Relaxed surfaces of RbInO (C2/m)

Miller indices refer to the conventional cell with roughly a = 13.8 Å, b = 3.6 Å, c = 6.5 Å, beta = 106.3°. A slab's termination, or an adsorbate's site, needn't be the most stable one. Unless it was free, the lattice is the bulk crystal's, which may come from another functional.

A (001) slab (6 In, 6 O and 6 Rb atoms), relaxed in r2SCAN+rVV10:
18
Lattice="3.5533 0 0 1.7767 6.7804 0 0 0 32.346" pbc="T T F"
Rb 3.553 2.842 8.126
O 1.777 4.868 8.886
In 3.553 6.295 9.041
In 1.777 4.228 10.982
O 3.553 5.626 11.191
Rb 3.553 0.901 12.108
Rb 3.553 4.659 14.115
O 1.777 6.747 14.991
In 1.777 1.379 15.279
In 1.777 5.998 17.067
O 1.777 0.63 17.355
Rb 3.553 2.718 18.231
Rb 3.553 6.476 20.238
O 3.553 1.751 21.155
In 1.777 3.149 21.364
In 3.553 1.082 23.305
O 1.777 2.509 23.46
Rb 3.553 4.536 24.22

A (001) slab (8 In, 8 O and 8 Rb atoms), relaxed in r2SCAN+rVV10 with the first 8 atoms held:
24
Lattice="3.5533 0 0 1.7767 6.7804 0 0 0 38.4838" pbc="T T F"
In 1.777 1.402 15.279
In 1.777 5.975 17.067
O 1.777 0.647 17.382
Rb 3.553 2.715 18.258
Rb 3.553 6.507 20.226
O 3.553 1.794 21.101
In 1.777 3.246 21.417
In 3.553 1.039 23.205
Rb 3.553 2.858 8.122
O 1.777 4.883 8.888
In 3.553 6.309 9.043
In 1.777 4.239 10.983
O 3.553 5.639 11.192
Rb 3.553 0.913 12.114
Rb 3.553 4.681 14.114
O 1.777 6.757 14.998
O 1.777 2.464 23.486
Rb 3.553 4.54 24.37
Rb 1.777 1.528 26.37
O 3.553 3.582 27.291
In 1.777 4.982 27.501
In 3.553 2.912 29.44
O 1.777 4.338 29.596
Rb 3.553 6.363 30.361
